Relaxed crystal structures

CeCo4B (P6/mmm), relaxed in PBE:
{"group": "P6/mmm", "cell": {"a": 4.999, "c": 6.886}, "sites": [["Ce", "1a", 0, 0, 0], ["Ce", "1b", 0, 0, 0.5], ["Co", "2c", "1/3", "2/3", 0], ["Co", "6i", 0.5, 0, 0.2903], ["B", "2d", "1/3", "2/3", 0.5]]}

Ce2Os9B6 (P6/mmm), relaxed in PBE:
{"group": "P6/mmm", "cell": {"a": 5.655, "c": 8.667}, "sites": [["Ce", "2e", 0, 0, 0.2929], ["Os", "3g", 0.5, 0, 0.5], ["Os", "6i", 0.5, 0, 0.1633], ["B", "2c", "1/3", "2/3", 0], ["B", "4h", "1/3", "2/3", 0.3329]]}

CeCr2B6 (Immm), no spin, relaxed in PBE:
{"group": "Immm", "cell": {"a": 6.528, "b": 8.322, "c": 3.071}, "sites": [["Ce", "2a", 0, 0, 0], ["Cr", "4h", 0, 0.3454, 0.5], ["B", "4f", 0.142, 0.5, 0], ["B", "8n", 0.2371, 0.3035, 0]]}
